Relaxed structures from a DFT study of Si on In's site at the In core of the 30° Shockley partial in InP (F-43m)

They can include metastable forms and reference structures, such as a clean host or a free molecule. Learned potentials proposed many of the starting structures, and made any amorphous part.

The defect in the dipole's cell (In287P288Si, charge +1), relaxed in r2SCAN:
576
Lattice="22.3452 -20.4671 0.9988 21.172 20.4671 -0.9253 0 0 16.707" pbc="T T T"
P 13.006 9.793 -0.405
In 27.547 7.225 -0.25
P 27.514 9.777 -0.255
In 15.433 10.64 -0.282
In 29.915 10.625 -0.342
P 15.464 13.206 -0.263
P 17.894 6.391 -0.229
P 25.144 6.372 -0.194
In 20.313 7.229 -0.192
P 20.284 9.785 -0.21
In 22.698 10.629 -0.203
P 22.7 13.186 -0.165
In 17.893 14.041 -0.175
In 25.106 14.034 -0.199
In 25.213 3.817 -0.127
P 17.965 16.6 -0.079
P 25.13 16.59 -0.116
In 20.389 17.47 -0.061
In 15.86 0.442 0.036
In 22.956 0.415 0.029
P 13.523 -0.481 0.141
In 27.99 -2.987 0.248
In 13.55 -3.037 0.294
P 30.529 -7.222 0.389
P 32.967 -3.745 0.35
In 11.178 -6.572 0.484
In 32.949 -6.334 0.482
P 11.228 -4.056 0.495
P 8.742 -7.298 0.62
In 6.348 -3.01 0.738
In 35.384 -2.918 0.827
P 6.39 -0.445 0.87
In 4.057 0.468 0.989
Si 33.54 0.703 1.033
P 42.941 -0.436 1.095
In 40.551 0.438 1.165
P 4.408 3.003 1.245
P 35.556 -0.333 1.329
In 6.861 3.833 1.305
P 6.923 6.391 1.42
In 35.947 3.827 1.485
P 9.974 -0.64 1.632
P 35.952 6.384 1.551
In 9.361 7.208 1.616
P 11.892 2.921 1.718
P 33.554 2.909 1.658
In 31.137 7.29 1.735
P 31.133 9.83 1.742
In 11.796 10.678 1.663
In 14.302 3.827 1.843
P 14.244 6.385 1.762
P 28.759 6.382 1.831
In 16.667 7.234 1.848
P 16.652 9.794 1.817
In 26.312 10.626 1.842
P 31.625 -0.27 1.938
In 28.828 3.824 1.874
P 21.525 6.379 1.904
In 23.936 7.224 1.894
P 23.904 9.78 1.883
In 19.074 10.634 1.878
P 19.092 13.193 1.916
P 26.305 13.182 1.876
In 21.507 14.045 1.932
P 19.185 2.978 1.955
P 26.43 2.971 1.964
In 21.597 3.823 1.973
P 21.565 16.604 2.025
In 23.977 17.468 1.999
P 24.176 -0.442 2.128
In 12.243 0.409 2.143
In 19.355 0.429 2.136
In 26.568 0.421 2.121
In 21.939 -16.612 2.248
P 16.953 -0.425 2.185
P 19.527 -17.474 2.296
P 22.011 -14.054 2.334
In 24.429 -13.199 2.34
In 21.994 -6.394 2.341
P 21.929 -3.839 2.265
In 17.105 -2.979 2.299
In 24.342 -2.993 2.276
In 17.186 -13.215 2.395
P 17.195 -10.658 2.425
P 24.459 -10.637 2.371
In 19.604 -9.801 2.376
In 26.881 -9.782 2.417
P 19.582 -7.244 2.358
P 26.889 -7.213 2.384
In 14.755 -6.404 2.449
P 14.712 -3.848 2.409
P 29.307 -3.755 2.353
In 31.746 -2.855 2.39
In 29.314 -6.337 2.457
In 9.963 -3.106 2.477
P 31.729 -10.681 2.56
In 12.376 -9.819 2.571
P 12.359 -7.27 2.61
P 34.163 -7.209 2.6
In 7.536 -6.444 2.716
In 36.594 -6.38 2.808
P 7.56 -3.891 2.776
In 7.819 0.428 2.804
P 36.648 -3.81 2.89
In 39.1 -2.993 3.006
P 2.969 -0.439 3.097
P 39.321 -0.439 3.215
In 0.583 0.439 3.153
In 36.943 0.435 3.413
P 8.134 2.928 3.378
P 37.097 2.998 3.584
In 10.592 3.725 3.745
P 10.584 6.311 3.727
In 34.774 7.248 3.658
In 32.415 3.851 3.844
P 32.373 6.406 3.763
In 13 7.216 3.832
P 13.006 9.791 3.77
In 29.925 10.657 3.839
P 17.886 6.38 3.95
In 27.553 7.231 3.922
P 27.526 9.788 3.92
In 15.429 10.646 3.893
P 15.451 13.214 3.91
P 15.526 2.972 3.969
P 30.033 2.974 3.96
In 17.952 3.822 4.026
In 25.223 3.827 4.044
P 25.149 6.381 3.982
In 20.306 7.227 3.986
P 20.284 9.785 3.969
In 22.699 10.635 3.974
P 22.713 13.196 4.013
In 17.879 14.048 4.002
In 25.123 14.052 3.978
In 30.29 0.429 4.148
P 22.821 2.972 4.068
P 17.938 16.607 4.099
P 25.187 16.614 4.061
In 20.362 17.465 4.12
P 20.586 -0.436 4.214
P 27.857 -0.426 4.178
In 15.663 0.427 4.235
In 22.979 0.421 4.205
P 23.131 -17.472 4.333
In 25.553 -16.609 4.339
In 20.722 -2.988 4.348
In 18.326 -16.613 4.398
P 25.631 -14.052 4.432
In 20.802 -13.2 4.427
P 23.221 -7.233 4.433
In 18.379 -6.396 4.449
P 18.321 -3.842 4.38
P 25.589 -3.831 4.374
In 28.008 -2.972 4.415
P 13.223 -0.435 4.368
P 18.392 -14.056 4.472
In 28.056 -13.204 4.499
P 20.819 -10.642 4.461
P 28.095 -10.639 4.515
In 16.002 -9.807 4.524
In 23.235 -9.792 4.455
P 15.977 -7.255 4.517
In 25.641 -6.389 4.459
In 13.477 -2.986 4.475
P 13.603 -10.675 4.616
In 30.521 -9.786 4.624
P 30.539 -7.208 4.563
P 33.004 -3.701 4.55
In 11.116 -6.36 4.671
In 32.952 -6.291 4.655
P 11.059 -3.769 4.688
In 33.566 0.599 4.69
P 8.735 -7.259 4.799
In 6.433 -3.003 4.907
In 35.472 -2.948 5.008
P 6.728 -0.442 4.998
In 4.281 0.427 5.139
P 42.874 -0.442 5.279
In 40.488 0.429 5.347
P 4.441 2.982 5.412
P 35.793 -0.46 5.478
In 6.882 3.817 5.463
P 6.932 6.381 5.582
In 35.915 3.912 5.685
P 35.982 6.454 5.742
In 9.363 7.209 5.783
In 11.793 10.678 5.835
P 11.841 2.887 5.924
P 33.591 2.983 5.891
P 14.23 6.363 5.943
In 31.165 7.25 5.868
P 31.141 9.8 5.898
In 14.273 3.797 6.032
In 28.824 3.827 6.044
P 28.769 6.383 5.998
In 16.655 7.225 6.024
P 16.644 9.789 5.992
In 26.31 10.621 6.014
P 19.189 2.978 6.126
P 26.431 2.966 6.133
In 21.6 3.824 6.142
P 21.525 6.379 6.078
In 23.935 7.224 6.069
P 23.902 9.778 6.058
In 19.067 10.634 6.053
P 19.087 13.195 6.089
P 26.299 13.175 6.057
In 21.505 14.048 6.105
P 21.564 16.607 6.193
In 23.977 17.479 6.158
P 16.969 -0.436 6.282
P 24.199 -0.438 6.297
P 31.567 -0.344 6.264
In 19.362 0.428 6.271
In 26.604 0.414 6.252
In 21.926 -16.613 6.427
P 21.939 -3.832 6.447
In 24.354 -2.99 6.449
P 19.516 -17.481 6.471
P 22.001 -14.056 6.51
In 24.416 -13.198 6.518
P 24.447 -10.64 6.546
P 19.589 -7.231 6.541
In 22.002 -6.388 6.519
P 14.711 -3.86 6.533
P 29.262 -3.818 6.525
In 17.103 -2.989 6.454
In 17.213 -13.182 6.574
P 17.209 -10.63 6.611
In 19.617 -9.786 6.555
In 26.87 -9.796 6.595
P 26.868 -7.236 6.56
In 14.759 -6.415 6.603
In 29.29 -6.378 6.632
In 31.665 -2.868 6.562
In 12.104 0.402 6.564
P 31.727 -10.681 6.731
In 12.378 -9.833 6.695
P 12.362 -7.284 6.695
P 34.16 -7.211 6.768
In 7.53 -6.457 6.909
In 9.928 -3.105 6.917
In 36.596 -6.407 7.007
P 7.529 -3.909 6.999
P 36.658 -3.849 7.104
In 39.094 -2.994 7.202
P 2.982 -0.424 7.192
In 7.679 0.444 7.229
In 0.58 0.436 7.285
P 39.337 -0.445 7.453
In 36.96 0.459 7.534
P 8.089 2.964 7.578
P 9.931 -0.631 7.741
P 37.112 3.009 7.741
In 34.764 7.297 7.833
In 10.56 3.745 7.94
In 32.377 3.919 7.906
P 10.574 6.325 7.904
P 13.004 9.793 7.943
P 32.36 6.463 7.965
In 12.995 7.219 8.008
In 29.923 10.613 8.004
P 15.556 2.977 8.142
P 30.02 2.99 8.142
P 17.892 6.393 8.124
In 27.552 7.223 8.09
P 20.283 9.786 8.143
P 27.518 9.775 8.093
In 15.431 10.638 8.078
In 22.697 10.63 8.15
P 15.459 13.204 8.106
In 30.158 0.429 8.221
P 22.811 2.967 8.241
In 17.968 3.84 8.197
In 25.213 3.816 8.212
P 25.148 6.372 8.155
In 20.312 7.23 8.161
P 22.698 13.186 8.188
In 17.885 14.049 8.183
In 25.105 14.034 8.154
P 25.129 16.59 8.237
P 17.952 16.61 8.285
In 20.38 17.472 8.301
P 20.551 -0.429 8.389
P 27.778 -0.444 8.377
In 15.859 0.442 8.389
In 22.96 0.414 8.367
P 23.131 -17.476 8.503
In 25.557 -16.616 8.5
In 20.708 -2.981 8.521
P 13.522 -0.482 8.494
In 18.342 -16.612 8.577
P 25.63 -14.059 8.599
In 20.807 -13.201 8.608
P 20.822 -10.644 8.639
In 23.235 -9.796 8.635
P 23.218 -7.239 8.612
In 18.368 -6.385 8.626
In 25.636 -6.396 8.637
P 18.301 -3.829 8.558
P 25.581 -3.84 8.554
In 13.55 -3.038 8.646
In 28 -2.99 8.582
P 18.399 -14.055 8.651
In 28.059 -13.224 8.667
P 28.09 -10.657 8.69
In 15.99 -9.788 8.702
P 15.96 -7.233 8.699
P 30.526 -7.23 8.741
P 32.964 -3.749 8.711
P 13.579 -10.619 8.799
In 30.516 -9.805 8.803
In 11.18 -6.575 8.836
In 32.945 -6.334 8.832
P 11.228 -4.058 8.847
P 8.745 -7.308 8.97
In 6.347 -3.01 9.092
In 35.407 -3.004 9.179
P 6.389 -0.446 9.225
In 4.054 0.466 9.346
P 42.926 -0.435 9.47
In 40.526 0.43 9.55
P 35.71 -0.453 9.597
P 4.406 3.001 9.598
In 6.859 3.831 9.658
In 35.978 3.914 9.845
P 6.92 6.387 9.774
In 33.529 0.666 9.938
P 35.973 6.453 9.904
P 9.974 -0.641 9.985
P 33.557 3.145 10.043
In 9.359 7.203 9.969
In 11.793 10.667 10.015
P 11.892 2.921 10.07
P 14.243 6.385 10.115
In 31.151 7.271 10.069
P 31.138 9.817 10.091
In 14.302 3.827 10.197
In 28.799 3.846 10.211
P 28.759 6.397 10.18
In 16.667 7.232 10.204
In 23.938 7.222 10.243
P 16.651 9.792 10.176
P 23.906 9.778 10.233
In 19.073 10.633 10.231
In 26.315 10.624 10.191
P 26.308 13.18 10.226
P 19.185 2.977 10.306
P 26.416 2.97 10.309
In 21.598 3.822 10.322
P 21.526 6.377 10.255
P 19.092 13.192 10.268
In 21.508 14.044 10.287
P 31.362 -0.445 10.39
In 26.556 0.418 10.442
P 21.567 16.602 10.379
In 23.979 17.467 10.352
P 16.954 -0.425 10.537
P 24.166 -0.444 10.47
In 12.243 0.409 10.496
In 19.357 0.428 10.484
In 21.936 -16.618 10.606
P 21.929 -3.837 10.616
In 24.34 -2.995 10.622
P 19.523 -17.479 10.657
P 22.005 -14.06 10.69
In 17.21 -13.184 10.746
In 24.423 -13.209 10.695
P 24.447 -10.649 10.725
In 19.614 -9.79 10.728
P 19.585 -7.236 10.711
P 26.862 -7.243 10.738
In 21.996 -6.392 10.692
P 29.247 -3.826 10.709
In 17.106 -2.979 10.652
P 17.204 -10.633 10.778
In 26.868 -9.805 10.77
In 14.755 -6.404 10.801
In 29.284 -6.393 10.811
P 14.712 -3.847 10.762
In 9.964 -3.108 10.829
In 31.681 -2.986 10.764
P 31.726 -10.688 10.913
In 12.377 -9.82 10.922
P 12.36 -7.271 10.963
P 34.158 -7.223 10.951
In 7.539 -6.449 11.065
P 7.562 -3.895 11.127
In 36.588 -6.394 11.186
In 7.822 0.427 11.156
P 36.628 -3.824 11.291
In 39.076 -2.996 11.371
P 2.968 -0.44 11.456
In 0.581 0.435 11.516
P 39.243 -0.434 11.609
P 8.134 2.928 11.731
In 36.857 0.473 11.769
P 37.086 3.02 11.94
In 34.773 7.256 12.02
In 10.592 3.724 12.098
P 10.584 6.31 12.081
P 32.36 6.441 12.147
P 13.005 9.788 12.124
In 32.335 3.899 12.175
In 13.001 7.213 12.186
In 29.929 10.652 12.186
P 15.527 2.971 12.322
P 29.978 3 12.314
P 17.888 6.377 12.303
P 25.149 6.381 12.334
In 20.308 7.223 12.338
In 27.551 7.237 12.274
P 20.287 9.782 12.32
P 27.526 9.792 12.273
In 15.429 10.642 12.254
In 22.702 10.632 12.326
P 15.453 13.211 12.28
In 25.127 14.049 12.33
In 30.139 0.463 12.45
P 22.817 2.971 12.42
In 17.954 3.819 12.379
In 25.216 3.827 12.395
P 22.717 13.192 12.364
In 17.882 14.043 12.355
P 17.941 16.603 12.448
P 25.192 16.611 12.412
P 27.767 -0.445 12.541
In 20.365 17.464 12.473
P 20.583 -0.437 12.565
In 15.665 0.426 12.588
In 22.975 0.419 12.553
P 23.132 -17.475 12.689
In 25.553 -16.614 12.694
P 18.32 -3.841 12.734
P 25.566 -3.843 12.729
In 20.722 -2.989 12.701
P 13.225 -0.435 12.722
In 18.332 -16.612 12.756
P 18.388 -14.055 12.828
P 25.627 -14.057 12.788
In 20.8 -13.203 12.783
P 20.814 -10.645 12.815
In 23.229 -9.798 12.809
P 23.209 -7.241 12.788
In 18.379 -6.395 12.803
In 25.628 -6.401 12.814
In 13.478 -2.987 12.828
In 27.982 -2.993 12.767
In 28.052 -13.213 12.854
P 28.088 -10.651 12.87
In 16.001 -9.803 12.88
P 15.976 -7.252 12.872
P 30.525 -7.232 12.92
P 32.973 -3.757 12.914
P 13.601 -10.669 12.975
In 30.515 -9.806 12.981
In 11.117 -6.362 13.025
In 32.946 -6.341 13.015
P 11.06 -3.77 13.041
P 8.736 -7.263 13.15
In 6.437 -3.006 13.258
P 6.735 -0.444 13.35
In 35.407 -2.926 13.382
In 4.29 0.426 13.49
P 42.856 -0.442 13.637
In 40.466 0.428 13.704
P 35.555 -0.381 13.831
P 4.446 2.981 13.766
In 6.885 3.817 13.817
P 6.933 6.38 13.938
In 35.928 3.901 14.06
P 35.97 6.443 14.103
In 9.364 7.207 14.139
In 31.147 7.271 14.244
In 11.797 10.67 14.193
P 11.842 2.887 14.278
P 33.531 3.105 14.252
P 14.23 6.362 14.298
P 16.649 9.783 14.347
P 31.135 9.817 14.261
In 14.275 3.796 14.386
In 28.802 3.842 14.428
P 21.526 6.377 14.432
P 28.757 6.394 14.359
In 16.657 7.22 14.377
In 23.936 7.222 14.423
P 23.903 9.777 14.412
In 19.072 10.629 14.405
In 26.31 10.621 14.369
P 19.094 13.19 14.438
P 26.3 13.174 14.411
P 31.279 -0.455 14.54
P 19.191 2.976 14.481
P 26.416 2.969 14.492
In 21.601 3.822 14.499
In 21.511 14.044 14.456
P 21.572 16.604 14.542
In 23.984 17.477 14.508
P 16.97 -0.437 14.637
In 19.365 0.426 14.627
In 26.566 0.418 14.627
P 24.172 -0.442 14.658
P 19.515 -17.485 14.826
In 21.928 -16.615 14.781
P 21.931 -3.837 14.804
In 17.103 -2.989 14.809
In 24.343 -2.993 14.807
P 21.997 -14.059 14.866
In 17.205 -13.187 14.93
In 24.413 -13.202 14.873
P 24.441 -10.646 14.902
In 19.612 -9.791 14.91
In 26.863 -9.807 14.949
P 19.584 -7.236 14.896
P 26.853 -7.247 14.916
In 21.997 -6.392 14.875
P 14.711 -3.859 14.888
P 29.22 -3.844 14.886
In 31.631 -2.966 14.924
In 12.106 0.402 14.918
P 17.203 -10.636 14.966
In 14.759 -6.414 14.959
In 29.274 -6.403 14.988
In 33.478 0.673 15.007
P 31.729 -10.683 15.089
In 12.377 -9.83 15.055
P 12.362 -7.282 15.052
P 34.165 -7.22 15.13
In 7.53 -6.457 15.26
In 9.928 -3.105 15.271
In 36.591 -6.38 15.362
P 7.53 -3.91 15.351
P 36.64 -3.807 15.464
P 2.991 -0.426 15.54
In 39.098 -3.011 15.551
In 0.593 0.437 15.625
In 7.682 0.445 15.582
P 39.301 -0.458 15.804
In 36.913 0.391 15.905
P 8.091 2.964 15.933
P 9.933 -0.631 16.096
P 37.114 2.957 16.091
In 34.767 7.294 16.202
In 10.562 3.745 16.295
In 32.368 3.969 16.349
P 10.576 6.325 16.259
P 32.351 6.495 16.344
In 12.997 7.218 16.363
P 15.556 2.976 16.496
P 30.023 2.978 16.49
In 30.122 0.404 16.64
P 22.81 2.967 16.601
In 17.969 3.839 16.552
P 20.548 -0.43 16.749
P 27.746 -0.445 16.745
P 23.137 -17.475 16.854
In 18.335 -16.62 16.927
In 25.562 -16.614 16.853
P 18.299 -3.831 16.913
P 25.574 -3.842 16.912
In 20.706 -2.983 16.878
P 18.389 -14.064 17.005
P 25.632 -14.056 16.953
In 20.799 -13.205 16.964
In 28.061 -13.22 17.022
P 28.092 -10.653 17.044
P 20.817 -10.648 16.994
In 23.232 -9.798 16.991
P 23.216 -7.241 16.968
In 18.367 -6.388 16.982
In 25.634 -6.397 16.996
In 15.99 -9.791 17.059
P 15.959 -7.236 17.054
P 13.579 -10.623 17.157
In 30.517 -9.8 17.16
